Relaxed structures from a DFT study of a free-standing 1.32 nm diameter [110] nanowire of Ag (Fm-3m); 23 atoms per repeat

They can include metastable forms, forms that only their symmetry keeps from distorting, and reference structures, such as a clean host or a free molecule. Many lattices were held, and may come from another functional.

A wire (23 Ag atoms), relaxed in PBEsol:
23
Lattice="2.9027 0 0 0 23.7 0 0 -11.85 20.5248" pbc="T F F"
Ag 0 4.295 5.583
Ag 1.451 6.715 5.609
Ag 1.451 1.882 5.674
Ag 0 9.127 5.734
Ag 0 2.637 7.936
Ag 1.451 5.087 7.931
Ag 1.451 0.251 7.98
Ag 0 7.545 7.972
Ag 1.451 10.048 7.967
Ag 1.451 3.448 10.249
Ag 0 10.879 10.239
Ag 0 0.971 10.286
Ag 0 5.925 10.262
Ag 1.451 8.402 10.276
Ag 1.451 11.599 12.545
Ag 1.451 1.802 12.558
Ag 0 4.305 12.553
Ag 1.451 6.763 12.593
Ag 0 9.213 12.588
Ag 0 2.723 14.791
Ag 1.451 5.135 14.915
Ag 0 7.555 14.941
Ag 1.451 9.968 14.851

A wire (23 Ag atoms), relaxed in r2SCAN:
23
Lattice="2.9027 0 0 0 23.7 0 0 -11.85 20.5248" pbc="T F F"
Ag 0 4.287 5.5
Ag 1.451 6.736 5.518
Ag 1.451 1.845 5.622
Ag 0 9.181 5.659
Ag 0 2.613 7.92
Ag 1.451 5.09 7.896
Ag 0 7.575 7.93
Ag 1.451 10.128 7.917
Ag 1.451 0.191 7.961
Ag 0 10.96 10.22
Ag 0 0.89 10.305
Ag 1.451 3.416 10.263
Ag 0 5.925 10.262
Ag 1.451 8.434 10.261
Ag 1.451 1.722 12.608
Ag 0 4.275 12.595
Ag 1.451 6.76 12.629
Ag 0 9.237 12.605
Ag 1.451 11.659 12.564
Ag 0 2.669 14.866
Ag 1.451 10.005 14.902
Ag 1.451 5.114 15.007
Ag 0 7.563 15.024
